Relaxed structures: I41md NbP(001) on Pm-3m BaZrO3(100)

8 cells of NbP(001) on 5 of BaZrO3(100), with [110] along [012]; the film is strained by −0.5% and −0.5% in the plane and +0.6% along its normal. The learned potential PET-MAD placed the film on the substrate, for up to three pairs of terminations. DFT then relaxed up to 6 Å on each side of the interface, with the rest of the substrate held and the rest of the film rigid, and the same atoms of each slab alone.

The interface (25 Ba, 40 Nb, 75 O, 40 P and 25 Zr atoms), relaxed in r2SCAN+rVV10:
205
Lattice="4.1947 8.3894 0 -8.3894 4.1947 0 0 0 48" pbc="T T F"
O -2.106 2.092 7.31
O -6.301 6.287 7.31
O -2.106 6.287 7.31
O 2.089 6.287 7.31
O -2.106 10.481 7.31
Ba -8.383 4.197 7.46
Ba -4.188 4.197 7.46
Ba 0.007 4.197 7.46
Ba -4.188 8.392 7.46
Ba 0.007 8.392 7.46
Zr -2.097 2.097 9.351
O -0.001 2.091 9.377
O -6.294 4.192 9.377
O -2.1 4.192 9.377
O 2.095 4.192 9.377
Zr -6.291 6.291 9.351
O -4.196 6.285 9.377
Zr -2.097 6.291 9.351
O -0.001 6.285 9.377
Zr 2.098 6.291 9.351
O -2.1 8.387 9.377
O 2.095 8.387 9.377
O -4.196 10.48 9.377
Zr -2.097 10.486 9.351
O -0.001 10.48 9.377
Ba 0 -0.001 11.525
O -2.098 2.096 11.502
Ba -4.195 4.194 11.525
Ba 0 4.194 11.525
O -6.293 6.29 11.502
O -2.098 6.29 11.502
O 2.097 6.29 11.502
Ba -4.194 8.389 11.525
Ba 0 8.389 11.525
O -2.098 10.485 11.502
O -4.195 2.097 13.592
Zr -2.097 2.097 13.592
O 0 2.097 13.592
O -6.292 4.195 13.592
O -2.097 4.195 13.592
O 2.097 4.195 13.592
Zr -6.292 6.292 13.592
O -4.195 6.292 13.592
Zr -2.097 6.292 13.592
O 0 6.292 13.592
Zr 2.097 6.292 13.592
O -2.097 8.389 13.592
O 2.097 8.389 13.592
O -4.195 10.487 13.592
Zr -2.097 10.487 13.592
Ba 0 0 15.689
O -2.097 2.097 15.689
Ba -4.195 4.195 15.689
Ba 0 4.195 15.689
O -6.292 6.292 15.689
O -2.097 6.292 15.689
O 2.097 6.292 15.689
Ba -4.195 8.389 15.689
Ba 0 8.389 15.689
O -2.097 10.487 15.689
O -4.195 2.097 17.786
Zr -2.097 2.097 17.786
O 0 2.097 17.786
O -6.292 4.195 17.786
O -2.097 4.195 17.786
O 2.097 4.195 17.786
Zr -6.292 6.292 17.786
O -4.195 6.292 17.786
Zr -2.097 6.292 17.786
O 0 6.292 17.786
Zr 2.097 6.292 17.786
O -2.097 8.389 17.786
O 2.097 8.389 17.786
O -4.195 10.487 17.786
Zr -2.097 10.487 17.786
Ba 0 0 19.884
O -2.097 2.097 19.884
Ba -4.195 4.195 19.884
Ba 0 4.195 19.884
O -6.292 6.292 19.884
O -2.097 6.292 19.884
O 2.097 6.292 19.884
Ba -4.195 8.389 19.884
Ba 0 8.389 19.884
O -2.097 10.487 19.884
O -6.291 4.178 21.889
O 2.076 8.401 21.873
O -4.214 10.469 21.919
Zr -2.089 2.081 21.959
O 0.014 2.113 21.952
O -2.146 4.192 21.96
Zr -6.292 6.272 21.981
O -4.201 6.329 21.961
Zr -2.111 6.3 22.008
O -0.014 6.253 21.96
Zr 2.093 6.309 21.983
O -2.075 8.394 21.992
Zr -2.117 10.501 21.961
O 2.089 4.184 22.098
O -0.012 10.481 22.076
O -1.93 2.049 24.038
Ba -4.154 4.176 24.047
Ba -0.094 4.252 23.959
O 2.066 6.578 24.048
Ba -4.15 8.43 24.038
Ba 0.002 8.421 24.043
O -6.232 5.925 24.097
O -2.103 6.24 24.138
O -2.361 10.516 24.08
Ba -4.201 12.564 24.166
O 2.023 4.259 25.417
O -0.064 10.512 25.696
Zr -6.243 6.632 26.015
Zr -2.025 2.104 26.108
Zr 1.951 6.314 26.15
Zr -2.027 10.365 26.127
O 0.092 2.139 26.243
O -2.505 4.1 26.24
O -4.191 6.621 26.238
O 1.949 8.424 26.247
O -1.64 8.25 26.319
O -4.392 10.168 26.348
O -0.057 5.684 26.385
Zr -2.143 6.139 26.374
O -6.578 3.881 26.879
Nb 0.064 4.725 28.322
Nb -3.095 3.759 28.385
Nb -7.384 5.593 28.411
Nb -4.181 6.825 28.439
Nb -1.088 8.183 28.365
Nb 2.049 8.829 28.465
Nb -5.104 9.931 28.495
Nb -2.054 11.091 28.802
P -1.99 5.864 29.218
P -1.089 2.604 29.255
P 1.042 6.763 29.286
P -6.317 7.811 29.269
P -5.139 4.814 29.407
P -3.122 8.923 29.437
P 0.131 10.07 29.423
P -4.294 12.035 29.443
Nb -1.556 4.231 31.186
Nb 1.597 5.245 31.212
Nb -0.526 1.084 31.266
Nb -4.7 3.182 31.334
Nb -5.766 6.329 31.257
Nb -2.578 7.34 31.252
Nb 0.555 8.406 31.281
Nb -3.649 10.504 31.331
P -2.591 2.138 32.224
P 0.528 3.177 32.205
P -6.807 4.236 32.242
P -3.634 5.278 32.212
P -0.494 6.293 32.207
P 2.625 7.355 32.223
P -4.704 8.398 32.215
P -1.542 9.443 32.235
Nb -1.03 2.643 34.126
Nb -5.224 4.74 34.126
Nb -2.079 5.789 34.126
Nb 1.067 6.838 34.126
Nb -6.273 7.886 34.126
Nb -3.127 8.935 34.126
Nb 0.019 9.984 34.126
Nb -4.176 12.081 34.126
P -3.126 3.693 35.081
P 0.02 4.741 35.081
P -7.321 5.79 35.081
P -4.175 6.839 35.081
P -1.029 7.888 35.081
P 2.117 8.936 35.081
P -5.224 9.985 35.081
P -2.078 11.034 35.081
Nb -2.597 2.119 36.975
Nb 0.549 3.168 36.975
Nb -6.792 4.217 36.975
Nb -3.646 5.265 36.975
Nb -0.5 6.314 36.975
Nb 2.646 7.363 36.975
Nb -4.695 8.412 36.975
Nb -1.549 9.46 36.975
P -0.5 1.069 37.95
P -4.695 3.167 37.95
P -1.549 4.215 37.95
P 1.598 5.264 37.95
P -5.743 6.313 37.95
P -2.597 7.361 37.95
P 0.549 8.41 37.95
P -3.646 10.507 37.95
Nb -3.118 3.691 39.888
Nb 0.029 4.739 39.888
Nb -7.312 5.788 39.888
Nb -4.166 6.837 39.888
Nb -1.02 7.886 39.888
Nb 2.126 8.934 39.888
Nb -5.215 9.983 39.888
Nb -2.069 11.031 39.888
P -1.023 2.642 40.783
P -5.218 4.739 40.783
P -2.072 5.788 40.783
P 1.075 6.836 40.783
P -6.266 7.885 40.783
P -3.12 8.934 40.783
P 0.026 9.982 40.783
P -4.169 12.08 40.783

The strained slab of I41md NbP(001) alone (40 Nb and 40 P atoms), relaxed in r2SCAN+rVV10:
80
Lattice="4.1947 8.3894 0 -8.3894 4.1947 0 0 0 25.6" pbc="T T F"
Nb -3.194 3.67 6.622
Nb -0.048 4.72 6.622
Nb -7.389 5.768 6.622
Nb -4.243 6.817 6.622
Nb -1.097 7.865 6.622
Nb 2.049 8.914 6.622
Nb -5.291 9.962 6.622
Nb -2.146 11.012 6.622
P -1.097 2.622 7.469
P -5.291 4.719 7.469
P -2.146 5.768 7.469
P 1.001 6.817 7.469
P -6.341 7.865 7.469
P -3.194 8.914 7.469
P -0.049 9.963 7.469
P -4.243 12.06 7.469
Nb -0.572 1.049 9.377
Nb -4.767 3.147 9.377
Nb -1.621 4.195 9.377
Nb 1.525 5.244 9.377
Nb -5.816 6.293 9.377
Nb -2.67 7.341 9.377
Nb 0.477 8.39 9.377
Nb -3.718 10.487 9.377
P -2.67 2.098 10.338
P 0.476 3.147 10.338
P -6.864 4.195 10.338
P -3.718 5.244 10.338
P -0.572 6.293 10.338
P 2.574 7.341 10.338
P -4.767 8.39 10.338
P -1.621 9.439 10.338
Nb -1.097 2.622 12.237
Nb -5.291 4.719 12.237
Nb -2.145 5.768 12.237
Nb 1.001 6.817 12.237
Nb -6.34 7.865 12.237
Nb -3.194 8.914 12.237
Nb -0.048 9.963 12.237
Nb -4.243 12.06 12.237
P -3.193 3.672 13.192
P -0.047 4.72 13.192
P -7.388 5.769 13.192
P -4.242 6.818 13.192
P -1.096 7.866 13.192
P 2.05 8.915 13.192
P -5.29 9.964 13.192
P -2.144 11.012 13.192
Nb -2.664 2.098 15.086
Nb 0.482 3.147 15.086
Nb -6.859 4.196 15.086
Nb -3.713 5.244 15.086
Nb -0.567 6.293 15.086
Nb 2.579 7.342 15.086
Nb -4.762 8.39 15.086
Nb -1.615 9.439 15.086
P -0.567 1.048 16.061
P -4.761 3.146 16.061
P -1.615 4.194 16.061
P 1.531 5.243 16.061
P -5.81 6.292 16.061
P -2.664 7.34 16.061
P 0.482 8.389 16.061
P -3.713 10.486 16.061
Nb -3.184 3.67 17.999
Nb -0.038 4.718 17.999
Nb -7.379 5.767 17.999
Nb -4.233 6.816 17.999
Nb -1.087 7.864 17.999
Nb 2.059 8.913 17.999
Nb -5.282 9.962 17.999
Nb -2.135 11.01 17.999
P -1.09 2.62 18.894
P -5.284 4.718 18.894
P -2.138 5.766 18.894
P 1.008 6.815 18.894
P -6.333 7.864 18.894
P -3.187 8.912 18.894
P -0.041 9.961 18.894
P -4.236 12.059 18.894

The interface (25 Ba, 40 Nb, 75 O, 40 P and 25 Zr atoms), relaxed in r2SCAN+rVV10:
205
Lattice="4.1947 8.3894 0 -8.3894 4.1947 0 0 0 48" pbc="T T F"
O 0.002 2.095 7.346
O -6.289 4.192 7.347
O -2.094 4.192 7.347
O -4.192 6.289 7.346
O 0.002 6.289 7.346
O -6.289 8.387 7.347
O -2.094 8.387 7.347
O 2.101 8.387 7.347
O -4.192 10.484 7.346
O 0.002 10.484 7.346
Zr -2.099 2.093 7.374
Zr -6.294 6.288 7.374
Zr -2.099 6.288 7.374
Zr 2.096 6.288 7.374
Zr -2.099 10.483 7.374
Ba -4.197 4.192 9.281
Ba -0.002 4.192 9.281
Ba -4.197 8.387 9.281
Ba -0.002 8.387 9.281
Ba 4.193 8.387 9.281
O -2.095 2.096 9.357
O -6.29 6.29 9.357
O -2.095 6.29 9.357
O 2.1 6.291 9.357
O -2.095 10.485 9.357
Zr -2.1 2.096 11.476
O 0.001 2.095 11.467
O -6.289 4.194 11.469
O -2.094 4.194 11.469
Zr -6.294 6.291 11.476
O -4.193 6.289 11.467
Zr -2.1 6.291 11.476
O 0.001 6.289 11.467
Zr 2.095 6.291 11.476
O -6.289 8.388 11.469
O -2.094 8.388 11.469
O 2.1 8.388 11.469
O -4.193 10.484 11.467
Zr -2.1 10.486 11.476
O 0.001 10.484 11.467
Ba 0 0 13.551
O -2.097 2.097 13.551
Ba -4.195 4.195 13.551
Ba 0 4.195 13.551
O -6.292 6.292 13.551
O -2.097 6.292 13.551
O 2.097 6.292 13.551
Ba -4.195 8.389 13.551
Ba 0 8.389 13.551
O -2.097 10.487 13.551
O -4.195 2.097 15.649
Zr -2.097 2.097 15.649
O 0 2.097 15.649
O -6.292 4.195 15.649
O -2.097 4.195 15.649
O 2.097 4.195 15.649
Zr -6.292 6.292 15.649
O -4.195 6.292 15.649
Zr -2.097 6.292 15.649
O 0 6.292 15.649
Zr 2.097 6.292 15.649
O -2.097 8.389 15.649
O 2.097 8.389 15.649
O -4.195 10.487 15.649
Zr -2.097 10.487 15.649
Ba 0 0 17.746
O -2.097 2.097 17.746
Ba -4.195 4.195 17.746
Ba 0 4.195 17.746
O -6.292 6.292 17.746
O -2.097 6.292 17.746
O 2.097 6.292 17.746
Ba -4.195 8.389 17.746
Ba 0 8.389 17.746
O -2.097 10.487 17.746
O -4.195 2.097 19.844
Zr -2.097 2.097 19.844
O 0 2.097 19.844
O -6.292 4.195 19.844
O -2.097 4.195 19.844
O 2.097 4.195 19.844
Zr -6.292 6.292 19.844
O -4.195 6.292 19.844
Zr -2.097 6.292 19.844
O 0 6.292 19.844
Zr 2.097 6.292 19.844
O -2.097 8.389 19.844
O 2.097 8.389 19.844
O -4.195 10.487 19.844
Zr -2.097 10.487 19.844
Ba 0.007 0.02 21.905
O -2.112 2.078 21.942
Ba -4.179 4.195 21.918
Ba -0.021 4.19 21.898
O -6.232 6.303 21.935
O 2.053 6.317 21.918
Ba -4.16 8.393 21.909
Ba -0.016 8.406 21.919
O -2.096 6.314 21.951
O -2.067 10.488 21.956
O 0.059 2.086 23.934
O -6.268 8.419 23.939
O -4.233 10.534 23.902
O -6.25 4.244 24.023
O -2.104 4.185 23.951
Zr -6.238 6.322 24.014
O -4.157 6.313 24.003
O -0.007 6.31 23.964
Zr 2.076 6.309 23.968
O 2.071 8.389 24.017
Zr -2.092 2.105 24.09
Zr -2.09 6.271 24.086
O -2.095 8.394 24.121
Zr -2.104 10.529 24.104
O -0.001 10.484 24.183
Ba -0.059 0.037 25.832
Ba 0.071 4.133 25.841
Ba -4.183 8.566 25.901
Ba -4.167 4.238 26.004
Ba -0.058 8.309 25.973
O -1.741 2.071 26.108
O -2.49 10.656 26.102
O -1.972 6.023 26.217
O 1.966 6.225 26.172
O -6.08 6.573 26.197
Nb 1.713 6.192 28.231
Nb -5.785 6.851 28.265
Nb -1.574 5.116 28.415
Nb -0.564 1.964 28.498
Nb -3.406 11.147 28.473
Nb -2.547 8.172 28.709
Nb 0.676 9.279 28.684
Nb -4.7 3.957 28.765
P 0.637 4.042 29.191
P -4.769 9.151 29.238
P -0.359 7.108 29.304
P 2.833 8.13 29.291
P -2.523 3.026 29.404
P -6.912 4.981 29.371
P -3.654 6.071 29.363
P -1.435 10.217 29.463
Nb 1.099 2.426 31.227
Nb 0.084 5.538 31.212
Nb 3.249 6.576 31.223
Nb -4.127 7.661 31.245
Nb -2.006 1.346 31.252
Nb -6.213 3.455 31.306
Nb -3.087 4.516 31.302
Nb -0.953 8.655 31.294
P 0.074 0.31 32.222
P -4.106 2.391 32.242
P -0.971 3.46 32.214
P 2.166 4.504 32.201
P -5.193 5.58 32.221
P -2.013 6.583 32.227
P 1.156 7.615 32.203
P -3.067 9.733 32.227
Nb -2.542 2.924 34.126
Nb 0.604 3.973 34.126
Nb -6.737 5.021 34.126
Nb -3.591 6.07 34.126
Nb -0.445 7.119 34.126
Nb 2.701 8.167 34.126
Nb -4.639 9.216 34.126
Nb -1.493 10.265 34.126
P -0.444 1.877 35.081
P -4.638 3.974 35.081
P -1.493 5.022 35.081
P 1.654 6.071 35.081
P -5.687 7.12 35.081
P -2.541 8.168 35.081
P 0.605 9.217 35.081
P -3.59 11.315 35.081
Nb 0.085 0.303 36.975
Nb -4.11 2.401 36.975
Nb -0.964 3.449 36.975
Nb 2.183 4.498 36.975
Nb -5.158 5.546 36.975
Nb -2.012 6.595 36.975
Nb 1.134 7.644 36.975
Nb -3.061 9.741 36.975
P -2.012 1.35 37.95
P 1.134 2.399 37.95
P -6.207 3.448 37.95
P -3.061 4.496 37.95
P 0.085 5.545 37.95
P 3.231 6.594 37.95
P -4.109 7.642 37.95
P -0.963 8.691 37.95
Nb -0.435 1.875 39.888
Nb -4.63 3.972 39.888
Nb -1.484 5.021 39.888
Nb 1.662 6.069 39.888
Nb -5.678 7.118 39.888
Nb -2.532 8.166 39.888
Nb 0.614 9.215 39.888
Nb -3.581 11.313 39.888
P -2.535 2.923 40.783
P 0.611 3.971 40.783
P -6.73 5.02 40.783
P -3.584 6.069 40.783
P -0.438 7.117 40.783
P 2.708 8.166 40.783
P -4.632 9.215 40.783
P -1.486 10.264 40.783
